Computed properties of In2Ga3P3Se3 (Pmm2)

This crystal was derived from In2Ga3P3S3 (Pmm2; itself a constructed crystal) by replacing S by Se.

How was it computed?
Our DFT code relaxed the cell in r2SCAN, with our DFT code's soft PAW datasets, plane waves to 500 eV, Gaussian smearing of 0.1 eV. That geometry also served for the hybrid HSE06 (our DFT code). A copy was also relaxed with PBEsol (our DFT code).

Computing times, on virtual CPUs of a shared AMD EPYC server
Method | k-points | One run
r2SCAN (our DFT code) | 8×3×6 | 2.7 min on 1 CPU
r2SCAN (VASP) | 8×3×6 | not given
PBEsol (our DFT code) | 8×3×6 | 1.7 min on 1 CPU
SCAN+rVV10 (VASP) | 8×3×6 | not given
r2SCAN (our DFT code, second run) | 8×3×6 | 94 s on 1 CPU
DD-r2SCANH (VASP) | 4×2×3 | not given
HSE06 (our DFT code) | 8×3×6 | 2 min on 8 CPUs
One run is the wall time to compute the 11-atom cell from scratch, at fixed geometry with those k-points, plus any analysis of its bands, orbitals and charges, which differs between methods. One run of DD-r2SCANH (VASP) leaves out the run for its permittivity.

The formation energy's elemental references include orthorhombic P.

Where are the atoms?
The crystal is orthorhombic (Pmm2). Its primitive cell in JSON:
{"lattice_angstrom": [[3.9499, 0.0, 0.0], [0.0, 12.1607, 0.0], [0.0, 0.0, 5.574]], "species": ["P", "P", "P", "Se", "Se", "Se", "Ga", "Ga", "Ga", "In", "In"], "fractional": [[0.5, 0.0, 0.7664], [0.0, 0.1552, 0.2638], [0.0, 0.8448, 0.2638], [0.0, 0.5, 0.2766], [0.5, 0.3316, 0.7015], [0.5, 0.6684, 0.7015], [0.0, 0.0, 0.0085], [0.5, 0.153, 0.5044], [0.5, 0.847, 0.5044], [0.0, 0.332, 0.0121], [0.0, 0.668, 0.0121]]}

What is known of its stability?
At 0 K, PBEsol finds no imaginary vibration at the zone centre, though the machine-learned potential MACE-MPA-0 finds a vibration that is very soft or unstable.

What does the calculation predict?
Band gap (eV): r2SCAN gives 0.85, HSE06 gives 1.32, PBEsol gives 0.37
Formation energy (eV/atom): r2SCAN gives −0.571, PBEsol gives −0.421
Volume per atom (Å³): r2SCAN gives 24.34, PBEsol gives 23.83
Bulk modulus (GPa): PBEsol gives 49

In r2SCAN the gap is direct; the valence edge is mainly Se p; the conduction edge is mainly In s, Ga s and P s.